Relaxed crystal structures

Ta5Al3C (P63/mcm), relaxed in LDA:
{"group": "P6_3/mcm", "cell": {"a": 7.676, "c": 5.251}, "sites": [["Ta", "4d", "1/3", "2/3", 0], ["Ta", "6g", 0.2321, 0, 0.25], ["Al", "6g", 0.592, 0, 0.25], ["C", "2b", 0, 0, 0]]}
